Relaxed structures: P21/c Ba2TiO4(10-1) on I-42d CuGaS2(110)

1 cell of Ba2TiO4(10-1) on 2 of CuGaS2(110), with [010] along [1-10]; the film is strained by −0.3% and −2.0% in the plane and +1.2% along its normal. The learned potential PET-MAD placed the film on the substrate, for up to three pairs of terminations. DFT then relaxed up to 6 Å on each side of the interface, with the rest of the substrate held and the rest of the film rigid, and the same atoms of each slab alone.

The interface (24 Ba, 24 Cu, 24 Ga, 48 O, 48 S and 12 Ti atoms), relaxed in r2SCAN+rVV10:
180
Lattice="4.3727 6.0972 0 -8.5019 6.0972 0 0 0 53.76" pbc="T T F"
S -3.189 2.337 6.695
S -5.254 8.434 6.695
S -7.486 5.406 7.019
S -1.048 5.406 7.019
Cu -1.369 3.237 7.548
Ga -5.573 6.471 7.54
Ga 0.864 6.471 7.54
Cu -3.434 9.334 7.548
Cu -6.149 8.968 8.716
Cu 0.289 8.968 8.716
S 0.088 2.283 8.927
S -4.242 5.25 8.894
S 2.195 5.25 8.894
Ga -2.126 6.092 8.892
Ga 4.312 6.092 8.892
S -1.976 8.38 8.927
S -3.174 2.287 10.761
Ga -1.013 3.061 10.771
S -7.455 5.346 10.778
S -1.018 5.346 10.778
Cu -5.294 6.093 10.756
Cu 1.143 6.093 10.756
S -5.239 8.384 10.761
Ga -3.078 9.158 10.771
Cu 0 0 12.647
S 0.029 2.285 12.649
Ga -4.251 3.049 12.647
Ga 2.186 3.049 12.647
S -4.22 5.337 12.645
S 2.218 5.337 12.645
Cu -2.065 6.097 12.647
S -2.035 8.382 12.649
S -3.187 2.288 14.524
Cu -1.032 3.049 14.523
S -1.003 5.334 14.521
Ga -5.283 6.097 14.523
Ga 1.154 6.097 14.523
S -5.252 8.385 14.524
Cu -3.097 9.146 14.523
S -3.067 11.431 14.521
Ga 0 0 16.398
S 0.031 2.288 16.397
Cu -4.251 3.049 16.398
Cu 2.186 3.049 16.398
S -4.221 5.334 16.4
S 2.216 5.334 16.4
Ga -2.065 6.097 16.398
S -2.033 8.385 16.397
Ga -1.032 3.049 18.274
S -7.438 5.337 18.276
S -1.001 5.337 18.276
Cu -5.283 6.097 18.274
Cu 1.154 6.097 18.274
S -5.254 8.382 18.272
S 1.183 8.382 18.272
Ga -3.097 9.146 18.274
S -4.22 5.337 20.148
S 2.218 5.337 20.148
Cu 0 0 20.15
S 0.029 2.285 20.152
Ga -4.251 3.049 20.15
Ga 2.186 3.049 20.15
Cu -2.065 6.097 20.15
S -2.035 8.382 20.152
S -3.187 2.288 22.027
Cu -1.032 3.049 22.026
S -1.003 5.334 22.024
Ga -5.283 6.097 22.026
Ga 1.154 6.097 22.026
S -5.252 8.385 22.027
Cu -3.097 9.146 22.026
S -3.067 11.431 22.024
Cu -4.312 3.096 23.836
S 0.035 2.273 23.889
S 2.243 5.303 23.891
S -4.246 5.359 23.933
Ga -8.476 6.082 23.938
Ga -2.091 6.12 23.871
S -2.071 8.41 23.912
Cu -6.316 9.125 23.904
S 1.146 8.323 25.64
Ga -1.111 3.043 25.706
S -0.978 5.329 25.702
Cu 1.196 6.05 25.767
S -5.281 8.317 25.776
Ga -3.168 9.174 25.78
S -7.44 5.357 25.884
Cu -5.215 6.015 25.95
Cu -2.398 6.166 27.176
Ga 2.054 3.191 27.473
Ga 0.151 9.004 27.533
S -0.102 2.373 27.623
Cu 4.192 6.176 27.636
S -2.086 8.365 27.645
S 2.069 5.403 27.751
S -4.234 5.156 27.866
O 0.854 8.19 29.03
O -5.858 8.554 29.084
O -7.982 6.083 29.736
O -0.956 5.664 29.882
Ti -6.992 7.544 30.189
Ba -1.672 3.351 30.335
Ba -3.238 7.024 30.344
Ti 0.182 6.966 30.289
Ba -5.999 4.327 30.401
Ba 2.98 4.573 30.53
O -5.683 6.758 31.068
O -0.925 8.065 31.164
O 0.771 2.544 31.47
O 1.437 6.494 31.566
O -3.799 4.815 31.86
O -3.629 9.203 31.906
O -1.791 3.367 33.24
Ba -0.905 0.944 33.349
Ti -2.858 4.82 33.404
O -7.198 5.526 33.368
Ba -5.565 7.441 33.437
Ti -3.608 10.039 33.52
Ba 0.49 4.607 33.573
O -1.813 6.246 33.641
Ba -0.428 8.335 33.576
O -5.379 10.342 33.889
O -2.894 9.044 34.874
O -3.776 4.562 34.967
O 1.389 6.842 35.008
O 0.489 2.357 35.106
O -5.577 7.147 36.05
O -0.617 5.152 36.3
Ba -1.992 3.077 36.445
Ba -2.834 6.857 36.37
Ti -7.304 7.495 36.476
Ti 0.532 6.491 36.583
Ba -5.35 10.101 36.602
Ba -5.86 4.419 36.675
O -8.176 5.958 36.76
O -0.316 8.05 36.993
O 1.278 2.337 38.044
O 1.649 6.104 37.955
O -3.375 8.849 38.09
O -3.753 5.096 38.179
O -1.795 3.135 39.132
O -6.791 5.23 39.373
Ba -0.612 0.676 39.453
Ti -2.63 4.701 39.546
Ba -5.246 7.184 39.526
Ba -0.106 8.114 39.683
Ti -3.296 9.792 39.655
Ba 0.737 4.333 39.76
O -1.472 6.034 39.828
O -5.022 10.147 40.074
O -2.599 8.833 41.03
O -3.482 4.351 41.123
O 1.683 6.631 41.163
O 0.784 2.146 41.261
O -5.232 6.916 42.126
O -0.282 4.928 42.549
Ba -1.696 2.862 42.615
Ba -2.55 6.646 42.566
Ti -6.956 7.242 42.57
Ba -4.981 9.803 42.741
Ti 0.859 6.283 42.761
O -7.811 5.707 42.946
Ba -5.496 4.204 42.962
O -0.047 7.786 43.255
O 2.071 5.861 44.05
O -6.967 8.167 44.121
O -3.02 8.747 44.166
O -3.233 4.86 44.449
O -1.306 2.728 45.255
Ba -0.158 0.397 45.364
Ba 1.114 4.048 45.618
Ti -2.19 4.205 45.817
O -6.492 4.827 45.828
Ti -3.234 9.468 45.83
Ba -0.389 7.886 46.05
O -4.907 10.122 45.986
O -0.928 5.424 46.3
Ba -4.48 6.141 46.6
O -2.795 8.131 46.942
O -3.431 3.869 47.068

The strained slab of P21/c Ba2TiO4(10-1) alone (24 Ba, 48 O and 12 Ti atoms), relaxed in r2SCAN+rVV10:
84
Lattice="4.3727 6.0972 0 -8.5019 6.0972 0 0 0 32" pbc="T T F"
O 1.331 7.314 7.013
O 0.676 3.052 7.09
Ba 2.366 5.025 7.507
O -1.173 5.766 7.794
Ba -1.713 3.299 8.046
O -5.704 7.19 8.09
O 0.02 0.256 8.227
Ti 1.114 1.726 8.218
Ti 0.091 6.987 8.267
Ba -3.217 7.158 8.467
Ba -6.32 4.71 8.693
O -0.788 8.472 8.826
O 1.136 6.33 9.632
O 0.873 2.463 9.875
O -3.648 9.142 9.931
O -4.194 5.353 10.006
O -2.078 3.406 10.811
Ba -0.99 0.901 11.116
O -7.173 5.485 11.125
Ti -2.985 4.912 11.295
Ba -5.665 7.513 11.316
Ba 0.421 4.554 11.507
O -1.839 6.262 11.502
Ba -0.424 8.327 11.468
Ti -3.667 10.051 11.489
O -5.398 10.373 11.926
O -2.914 9.049 12.803
O -3.797 4.566 12.896
O 1.368 6.847 12.936
O 0.469 2.362 13.034
O -5.598 7.152 13.979
O -0.638 5.157 14.229
Ba -2.855 6.862 14.298
Ba -2.013 3.082 14.374
Ti -7.325 7.5 14.405
Ti 0.512 6.495 14.511
Ba -5.371 10.106 14.53
Ba -5.881 4.424 14.604
O -8.196 5.963 14.689
O -0.337 8.055 14.922
O 1.629 6.108 15.884
O 1.257 2.342 15.972
O -3.396 8.854 16.018
O -3.774 5.1 16.108
O -1.816 3.14 17.06
O -6.811 5.234 17.302
Ba -0.632 0.681 17.382
Ti -2.65 4.706 17.475
Ba -5.266 7.189 17.454
Ba -0.127 8.118 17.612
Ti -3.316 9.797 17.583
Ba 0.717 4.337 17.688
O -1.493 6.039 17.756
O -5.043 10.152 18.003
O -2.62 8.838 18.959
O -3.503 4.355 19.051
O 1.662 6.636 19.092
O 0.763 2.151 19.19
O -5.253 6.921 20.055
Ba -1.717 2.867 20.543
O -0.302 4.933 20.478
Ba -2.571 6.651 20.495
Ti -6.977 7.247 20.499
Ti 0.838 6.287 20.689
Ba -5.002 9.808 20.67
Ba -5.517 4.209 20.891
O -7.832 5.712 20.875
O -0.068 7.791 21.184
O 2.05 5.866 21.979
O -6.988 8.171 22.05
O -3.04 8.752 22.094
O -3.254 4.864 22.378
O -1.327 2.732 23.184
Ba -0.178 0.402 23.293
Ba 1.094 4.053 23.547
Ti -2.21 4.21 23.745
O -6.513 4.832 23.757
Ti -3.255 9.472 23.759
O -4.928 10.127 23.914
Ba -0.41 7.89 23.979
O -0.948 5.429 24.228
Ba -4.5 6.146 24.529
O -2.816 8.136 24.871
O -3.452 3.874 24.996
